Relaxed structures: amorphous C70H30 at 2.425 g/cm³

A learned potential made each cell by melting and quenching, and DFT then relaxed it at 0 K.

A cell of the glass, at a fixed density (C89H38), relaxed in r2SCAN+rVV10:
127
Lattice="9.1187 0 0 0 9.1187 0 0 0 9.1187" pbc="T T T"
C 6.472 3.699 0.088
C 1.284 8.107 0.124
C 7.965 1.863 0.527
C 2.72 3.609 0.465
H 3.19 5.995 0.538
H 4.101 7.9 0.461
C 4.128 3.87 0.605
H 1.573 7.161 0.565
H 7.185 8.315 0.603
C 0.258 8.885 0.735
C 6.369 9.015 0.796
C 6.871 4.851 1.027
C 4.801 7.233 0.976
C 0.212 3.844 1.105
C 6.989 1.111 1.39
C 1.716 3.969 1.37
H 8.754 5.892 1.419
C 3.824 6.16 1.422
H 3.797 0.568 1.457
C 8.807 2.548 1.537
C 8.337 4.903 1.633
C 4.43 4.765 1.734
H 6.236 1.795 1.768
C 5.513 8.368 1.873
C 8.985 8.831 2.033
H 2.156 0.928 2.136
C 5.847 5.054 2.099
C 4.382 0.087 2.214
H 3.453 2.192 2.231
H 1.654 7.961 2.245
C 7.941 0.67 2.538
H 5.11 2.673 2.468
C 2.926 6.536 2.503
H 7.698 6.922 2.542
C 8.892 1.825 2.632
C 2.161 4.257 2.728
H 8.231 4.814 2.702
C 4.117 2.729 2.884
C 3.711 4.149 2.895
C 0.986 8.48 2.904
C 1.976 5.725 3.007
H 3.062 7.477 2.965
C 1.785 0.717 3.141
H 7.123 3.15 3.098
C 6.051 5.733 3.26
C 6.155 8.116 3.345
C 6.981 6.862 3.352
H 5.588 1.499 3.547
C 0.895 1.831 3.544
C 4.022 9.034 3.512
C 1.447 3.257 3.735
C 7.211 0.307 3.828
H 4.066 2.3 3.867
C 1.025 6.233 3.909
C 0.665 7.556 3.997
C 2.855 0.396 4.073
C 6.977 2.899 4.138
C 4.082 4.793 4.191
C 4.894 8.169 4.211
C 6.364 1.513 4.278
C 0.23 3.908 4.282
H 7.513 6.791 4.29
C 5.181 5.56 4.414
H 0.546 1.561 4.544
H 6.211 3.599 4.469
C 0.194 5.261 4.584
C 2.35 3.206 4.891
C 8.235 3.155 4.896
C 8.036 8.989 4.98
C 8.94 7.988 5.062
C 3.264 4.233 5.193
C 4.363 7.512 5.343
C 2.65 0.11 5.413
H 4.551 1.541 5.406
C 8.489 5.733 5.538
C 5.618 1.437 5.617
C 5.189 6.321 5.815
H 7.636 0.193 5.927
H 1.693 6.029 5.897
H 7.698 5.148 5.97
C 3.234 8.062 5.976
H 6.387 8.111 5.959
H 5.691 0.457 6.065
C 2.07 2.462 6.108
C 8.454 2.871 6.184
H 5.803 3.46 6.204
C 8.92 7.009 6.188
C 1.977 1.007 6.25
H 0.946 4.194 6.408
C 3.656 4.282 6.493
C 0.751 3.154 6.626
C 6.337 7.284 6.639
C 5.91 2.489 6.674
C 1.248 6.602 6.719
C 4.649 5.298 6.868
C 2.458 7.515 7.138
C 7.393 2.406 7.179
C 3.233 3.036 7.206
C 7.792 7.137 7.198
H 4.03 0.47 7.334
H 7.596 1.342 7.257
H 5.542 4.814 7.265
C 1.521 0.636 7.484
H 3.078 6.862 7.742
C 4.78 2.399 7.769
C 1.044 5.647 7.78
H 4.301 5.805 7.763
H 7.924 8.046 7.796
H 6.509 0.45 7.902
C 5.667 7.712 7.939
C 1.767 8.466 8.02
C 0.881 2.967 8.051
H 1.935 5.141 8.118
H 8.344 0.379 8.183
C 4.5 0.947 8.188
C 8.961 5.182 8.208
C 7.81 5.994 8.161
C 0.872 1.534 8.326
C 2.316 3.14 8.36
C 5.704 0.024 8.493
C 7.624 2.98 8.616
C 8.974 3.801 8.753
C 5.137 3.334 8.934
C 8.877 0.859 9.017
H 3.738 0.953 8.964
C 6.749 5.856 9.026
C 5.682 6.805 8.967

A cell of the glass, at a fixed density (C89H38), relaxed in r2SCAN+rVV10:
127
Lattice="9.1187 0 0 0 9.1187 0 0 0 9.1187" pbc="T T T"
C 4.161 4.856 0.136
H 6.602 7.857 0.147
H 5.151 8.772 0.172
C 8.402 0.723 0.297
C 6.903 0.863 0.366
C 6.13 1.96 0.352
H 6.445 6.005 0.426
C 1.915 8.407 0.377
C 1.536 1.828 0.564
C 1.67 4.238 0.662
H 2.255 6.311 0.757
C 6.43 3.326 0.859
C 2.146 0.489 0.951
C 8.657 6.063 1.122
H 8.958 8.111 1.115
H 3.604 2.739 1.208
C 7.843 3.704 1.189
H 8.797 0.428 1.257
H 1.5 5.059 1.343
C 2.395 7.232 1.27
C 1.642 2.983 1.574
C 4.477 4.842 1.644
C 7.911 5.132 1.708
C 3.837 7.301 1.767
C 8.983 7.346 1.845
C 5.54 3.773 1.993
C 4.776 6.265 1.991
H 8.106 1.924 2.14
C 3.026 2.904 2.139
C 2.947 0.394 2.283
H 5.018 2.878 2.275
C 4.174 8.551 2.263
C 8.284 2.948 2.398
C 1.325 7.416 2.447
C 6.047 6.543 2.504
C 3.396 4.3 2.647
H 2.51 4.927 2.665
H 7.742 0.7 2.775
C 0.639 3.087 2.782
C 6.499 7.802 2.795
C 5.449 8.801 2.838
C 1.617 8.868 2.841
C 3.32 1.683 2.897
C 7.013 5.471 2.904
C 8.087 7.815 3.075
H 6.143 1.615 3.19
C 6.25 4.229 3.241
C 0.66 0.55 3.314
C 8.377 0.108 3.421
C 7.463 3.353 3.619
C 5.537 0.879 3.703
C 0.879 1.924 3.76
C 1.178 6.631 3.766
C 0.686 4.254 3.857
C 4.234 1.609 4.055
C 3.866 4.392 4.078
H 3.774 8.08 4.081
H 1.879 2.052 4.16
H 7.21 2.497 4.227
C 8.803 6.859 4.201
H 4.591 2.596 4.275
C 5.221 4.542 4.349
C 7.782 5.682 4.255
H 8.013 0.346 4.421
C 8.369 4.279 4.411
H 6.058 0.655 4.637
H 0.201 2.072 4.603
H 4.158 6.558 4.709
H 6.315 7.716 4.756
C 2.084 7.185 4.898
C 3.591 7.45 4.939
H 2.608 0.588 5.035
C 1.521 4.147 5.044
C 2.927 4.354 5.161
C 3.428 1.241 5.326
C 6.897 5.869 5.537
C 9.02 7.611 5.479
C 5.612 5.114 5.584
H 2.969 2.165 5.684
C 6.649 7.37 5.735
C 1.291 7.855 5.775
C 8.334 3.904 5.926
C 7.923 8.025 6.105
H 0.195 1.312 6.184
C 0.698 3.945 6.191
C 4.242 8.158 6.158
C 7.529 2.459 6.322
C 4.153 0.551 6.399
H 5.508 3.164 6.361
C 8.276 1.302 6.474
C 6.144 2.322 6.505
C 3.447 4.496 6.487
C 7.685 5.114 6.57
C 5.611 7.809 6.728
C 4.753 4.988 6.76
H 1.501 0.576 6.851
H 0.698 6.42 7.031
C 1.782 8.648 6.975
C 5.401 1.158 7.149
C 7.807 9.11 7.098
C 3.299 8.671 7.18
C 1.228 4.046 7.438
H 5.475 7.07 7.486
C 6.252 9.023 7.462
C 2.587 4.273 7.566
C 7.647 5.549 7.922
H 0.33 1.794 7.957
C 0.887 6.631 8.07
C 5.104 5.207 8.155
H 1.894 6.255 8.207
H 3.597 8.495 8.205
H 4.472 2.764 8.323
H 7.909 3.262 8.263
C 1.01 8.147 8.264
C 8.657 8.732 8.375
C 4.923 1.807 8.548
C 6.407 5.685 8.52
C 0.546 4.288 8.747
H 8.126 7.849 8.698
C 8.997 5.723 8.783
H 2.229 2.166 8.898
C 2.914 4.435 8.922
H 4.131 1.172 8.953
C 0.148 1.896 9.027
C 6.179 8.804 8.957
C 8.632 3.283 9.074
H 6.193 3.915 9.116

A cell of the glass, at a fixed density (C88H38), relaxed in r2SCAN+rVV10:
126
Lattice="9.0856 0 0 0 9.0856 0 0 0 9.0856" pbc="T T T"
C 5.512 0.681 0.011
C 7.715 6.701 0.02
C 6.372 7.438 0.048
H 8.777 9.008 0.05
C 5.617 2.011 0.209
C 8 2.746 0.16
C 6.67 8.908 0.335
C 7.777 5.309 0.499
H 8.376 7.245 0.721
C 2.418 7.698 0.702
C 6.741 2.688 0.837
H 8.849 2.667 0.839
C 2.892 6.28 0.789
H 5.711 7.009 0.796
C 3.592 8.698 0.948
H 1.621 3.739 1.012
H 0.749 0.629 1.13
C 2.739 1.933 1.077
C 4.297 4.435 1.34
H 6.921 9.035 1.396
H 3.366 3.896 1.457
H 1.677 7.855 1.488
H 4.338 8.181 1.546
C 1.787 2.847 1.594
C 3.864 5.837 1.592
C 3.11 0.81 1.706
H 0.698 4.827 1.761
C 7.597 5.002 1.901
H 7.41 7.094 1.908
C 6.662 3.639 1.954
C 0.322 0.44 2.105
H 8.411 0.88 2.146
H 4.931 2.675 2.188
H 0.214 8.455 2.266
C 5.228 3.721 2.355
C 9.078 4.756 2.585
C 7.153 6.297 2.607
C 1.076 2.564 2.701
H 7.197 3.087 2.742
C 4.437 6.334 2.826
C 5.821 6.771 3.021
C 2.644 0.737 3.103
C 1.204 1.126 3.133
H 1.943 7.041 3.075
H 3.028 3.361 3.156
C 0.158 3.467 3.271
H 2.649 8.794 3.431
C 0.229 5.927 3.47
C 8.217 6.651 3.593
C 5.925 8.01 3.641
H 2.205 4.634 3.751
C 4.949 3.78 3.87
C 1.508 6.528 3.942
C 3.598 3.081 4.013
C 3.901 5.871 3.981
C 4.808 8.685 4.032
C 7.141 8.662 4.003
C 3.514 1.565 4.143
H 3.891 8.15 4.067
C 4.84 0.955 4.172
C 8.229 7.914 4.188
C 8.468 3.028 4.307
C 2.526 5.492 4.337
C 5.983 1.659 4.431
C 0.697 0.85 4.486
H 5.895 5.64 4.481
C 7.173 0.889 4.579
C 8.565 1.66 4.693
C 5.949 3.059 4.725
H 7.327 4.742 4.738
C 4.934 5.146 4.697
H 3.08 3.447 4.883
C 7.34 3.684 4.964
C 0.238 8.484 4.962
C 1.36 7.503 5.093
H 2.321 7.99 5.269
C 2.959 1.333 5.504
C 1.65 1.09 5.61
C 2.445 5.165 5.799
H 6.451 7.745 5.834
C 7.935 1.131 5.87
H 8.637 5.926 5.872
H 1.202 6.94 6.003
C 4.79 4.708 6.051
H 1.439 5.165 6.166
C 5.536 3.477 6.276
H 6.977 6.123 6.29
C 8.795 9.063 6.316
C 7.191 3.468 6.481
C 3.498 4.878 6.634
H 5.987 0.056 6.718
C 3.726 1.57 6.711
C 7.946 5.914 6.715
H 4.104 8.169 6.722
H 1.796 3.235 6.756
C 6.501 8.191 6.815
C 0.964 0.711 6.869
C 7.341 1.999 6.913
H 6.342 1.631 7.109
C 4.663 2.521 7.063
C 7.973 4.524 7.264
C 7.924 8.364 7.314
C 0.942 3.128 7.409
H 5.678 6.291 7.465
C 0.437 1.91 7.591
C 8.372 6.98 7.738
C 1.892 0.083 7.849
C 5.721 7.335 7.778
C 4.345 7.883 7.755
C 0.32 4.362 7.853
C 3.177 0.928 8
H 3.633 7.123 8.003
C 3.474 4.824 8.091
C 0.729 6.89 8.091
C 8.17 1.713 8.162
C 1.156 5.601 8.2
H 2.488 2.894 8.389
C 1.651 7.997 8.506
C 7.913 0.215 8.563
C 4.552 2.775 8.577
C 4.21 0.014 8.669
C 8.111 4.241 8.713
H 5.596 4.67 8.657
C 3.165 2.191 8.82
C 2.468 5.427 8.761
C 4.605 4.262 8.912

A cell of the glass, at a fixed density (C89H38), relaxed in r2SCAN+rVV10:
127
Lattice="9.1187 0 0 0 9.1187 0 0 0 9.1187" pbc="T T T"
H 4.632 4.622 0.021
C 2.582 5.04 0.041
H 8.072 1.826 0.335
H 1.116 3.584 0.387
C 0.921 2.544 0.498
C 6.312 8.935 0.506
C 5.454 2.139 0.587
C 2.845 6.429 0.699
C 4.281 6.807 0.674
C 8.559 7.673 0.709
H 2.374 4.373 0.847
C 7.06 7.798 0.834
C 1.684 8.598 0.76
C 0.216 8.963 0.768
C 6.29 1.146 1.048
C 7.821 3.705 1.032
C 2.521 0.659 1.135
C 8.591 2.463 1.057
C 6.592 6.349 1.062
H 5.302 3.003 1.215
C 2.057 1.979 1.282
C 5.147 6.221 1.572
C 8.905 6.543 1.7
H 1.729 8.065 1.712
C 7.741 5.859 1.873
C 3.513 0.239 1.997
H 3.784 8.313 2.019
C 2.729 2.842 2.118
C 7.949 4.488 2.129
C 2.297 6.242 2.101
C 9.059 0.415 2.305
H 2.345 3.832 2.274
C 6.847 1.512 2.369
C 8.348 1.759 2.367
C 0.936 6.064 2.419
H 6.402 2.477 2.559
H 0.941 0.585 2.683
C 4.566 5.485 2.701
H 7.612 7.945 2.669
H 6.019 4.041 2.903
C 3.931 1.038 2.99
C 3.721 2.4 2.978
C 3.227 5.759 3.023
H 5.857 8.919 3.122
C 8.843 4.108 3.183
C 8.357 8.495 3.241
C 6.428 0.64 3.51
C 0.669 5.031 3.468
C 5.212 4.403 3.59
H 4.286 7.534 3.627
H 9.051 7.759 3.639
C 8.537 2.714 3.657
H 4.387 0.593 3.83
H 7.489 2.826 3.949
C 4.439 3.158 3.952
H 2.637 8.509 3.993
H 2.398 3.245 4.111
H 5.838 1.214 4.198
H 0.963 8.993 4.237
C 7.5 0.013 4.296
C 2.761 5.718 4.417
C 1.951 9.033 4.618
C 6.039 4.772 4.742
C 1.503 4.945 4.715
C 4.343 7.516 4.703
C 9.05 2.114 4.935
C 1.978 3.546 5.042
C 6.437 6.024 5.078
H 4.118 8.503 5.061
C 8.331 0.814 5.244
C 4.602 2.466 5.203
C 5.684 7.271 5.23
C 3.348 6.556 5.29
C 2.285 1.175 5.352
H 0.609 6.685 5.391
C 6.741 8.333 5.366
H 9.043 0.07 5.538
C 1.311 2.286 5.529
C 6.569 3.772 5.602
C 3.71 1.488 5.692
H 2.791 3.689 5.736
C 0.77 5.698 5.841
C 7.58 6.208 5.845
C 5.802 2.652 5.928
H 6.23 9.107 5.911
C 7.88 3.937 6.148
C 8.492 5.182 6.079
C 1.972 9.017 6.115
C 7.645 7.563 6.249
H 4.032 4.535 6.321
H 5.438 7.21 6.309
C 8.531 2.652 6.363
C 7.766 1.302 6.587
H 1.025 8.881 6.608
C 4.053 0.633 6.752
C 3.078 6.377 6.806
C 6.325 1.711 6.979
C 0.772 2.593 6.993
C 1.619 5.986 7.033
C 3.112 8.809 6.971
H 5.05 5.616 7.129
H 1.162 3.569 7.222
C 4.043 5.223 7.157
H 3.178 2.746 7.285
C 8.128 8.05 7.41
C 8.244 0.328 7.636
C 5.138 0.878 7.674
H 6.604 2.336 7.823
C 3.257 7.649 7.811
H 6.252 5.868 8.049
C 3.806 3.01 8.117
H 7.256 3.687 8.079
H 1.913 1.305 8.196
C 1.05 6.745 8.209
C 0.931 1.779 8.286
C 1.37 5.291 8.329
H 8.198 6.201 8.296
H 0.489 4.672 8.375
C 8.749 7.131 8.385
C 3.8 4.459 8.464
C 9.109 0.676 8.604
C 4.672 2.062 8.551
C 5.317 8.77 8.598
C 4.481 7.702 8.656
C 2.154 7.473 8.913
C 7.202 4.237 8.996
C 6.659 5.461 8.958

A cell of the glass, at a fixed density (C88H38), relaxed in r2SCAN+rVV10:
126
Lattice="9.0856 0 0 0 9.0856 0 0 0 9.0856" pbc="T T T"
H 2.545 0.879 0.008
H 1.422 3.273 0.101
C 8.016 7.003 0.247
C 0.477 5.129 0.314
C 7.756 8.474 0.347
H 0.523 0.357 0.38
H 4.852 0.903 0.403
H 2.143 7.409 0.351
C 5.373 7.897 0.394
C 1.573 4.267 0.508
C 3.108 6.907 0.472
C 7.466 2.306 0.603
H 6.433 1.975 0.665
C 7.543 3.79 0.808
C 0.123 6.441 0.773
C 4.09 7.93 0.94
C 6.416 8.635 0.934
H 1.934 1.473 1.005
C 8.802 0.174 1.094
C 2.732 4.498 1.168
H 4.967 4.69 1.188
H 5.745 6.158 1.543
C 2.916 5.908 1.596
C 8.291 1.502 1.654
H 0.462 3.201 1.738
C 0.755 7.149 1.768
C 3.538 3.517 1.91
C 4.846 3.933 1.95
C 6.193 0.355 2.005
C 1.73 1.569 2.054
C 3.902 8.67 2.104
C 7.423 4.247 2.189
H 7.703 5.288 2.222
H 3.803 5.934 2.208
C 0.402 2.265 2.261
C 0.334 8.496 2.259
H 0.564 4.612 2.454
C 1.744 6.389 2.505
C 4.961 0.373 2.614
C 5.904 6.456 2.552
H 6.932 6.836 2.627
C 7.245 1.14 2.669
C 2.78 2.464 2.719
C 1.549 0.253 2.775
C 6.065 4.049 2.85
H 5.297 7.286 2.847
H 8.092 3.744 2.85
H 6.82 2.046 3.055
C 2.786 8.559 3.062
C 1.018 5.235 3.189
H 6.115 3.247 3.545
C 5.811 5.356 3.498
C 8.536 8.406 3.546
C 2.353 7.23 3.591
C 7.576 0.231 3.779
H 1.266 0.541 3.779
C 4.801 1.183 3.778
C 3.622 1.902 3.802
C 0.475 2.557 3.76
H 0.196 5.613 3.804
C 1.896 3.058 3.983
C 1.974 4.492 3.974
H 3.169 9.025 3.952
H 8.871 3.314 4.107
H 0.257 1.674 4.335
C 3.386 6.409 4.263
C 3.093 5.072 4.438
C 1.338 7.376 4.635
C 0.041 7.684 4.629
C 2.958 2.408 4.848
C 5.621 5.82 4.751
C 4.576 6.848 4.809
C 5.674 1.435 4.915
H 5.278 3.588 4.96
H 3.789 4.469 4.982
C 6.8 0.451 5.109
C 4.836 8.081 5.302
C 5.889 2.853 5.447
H 1.716 6.921 5.507
H 4.082 8.812 5.53
C 6.212 8.231 5.58
C 7.247 3.319 5.782
C 7.574 4.683 5.902
C 7.869 0.921 6.023
C 6.445 5.693 5.969
C 6.982 7.187 5.955
C 8.435 7.534 6.015
C 8.17 2.301 6.144
C 4.988 1.92 6.224
C 3.508 2.369 6.177
C 8.88 5.081 6.337
C 0.388 2.657 6.536
C 0.783 4.066 6.542
H 4.641 4.64 6.463
C 8.671 8.986 6.495
C 0.127 6.44 6.677
C 0.821 0.244 7.037
C 1.211 1.606 6.963
C 2.052 4.445 7.021
C 5.412 5.131 7.033
C 1.355 6.799 7.233
H 5.525 0.147 7.315
C 2.573 1.935 7.298
C 3.011 3.362 7.263
C 1.759 8.244 7.333
C 5.452 1.223 7.479
C 2.324 5.768 7.459
H 3.876 8.039 7.545
H 6.344 3.229 7.575
C 3.019 8.675 7.617
H 6.457 1.517 7.734
C 4.786 6.088 7.949
H 3.754 3.629 7.986
C 6.016 4.15 8.001
C 3.169 0.949 8.213
H 8.829 3.504 8.261
C 3.453 6.166 8.28
H 7.711 8.847 8.398
C 4.515 1.418 8.623
H 7.83 2.041 8.695
H 5.246 3.894 8.72
C 5.731 6.809 8.653
C 7.102 4.758 8.787
C 8.507 4.313 8.872
C 7.006 6.227 8.878
H 4.43 2.441 8.956
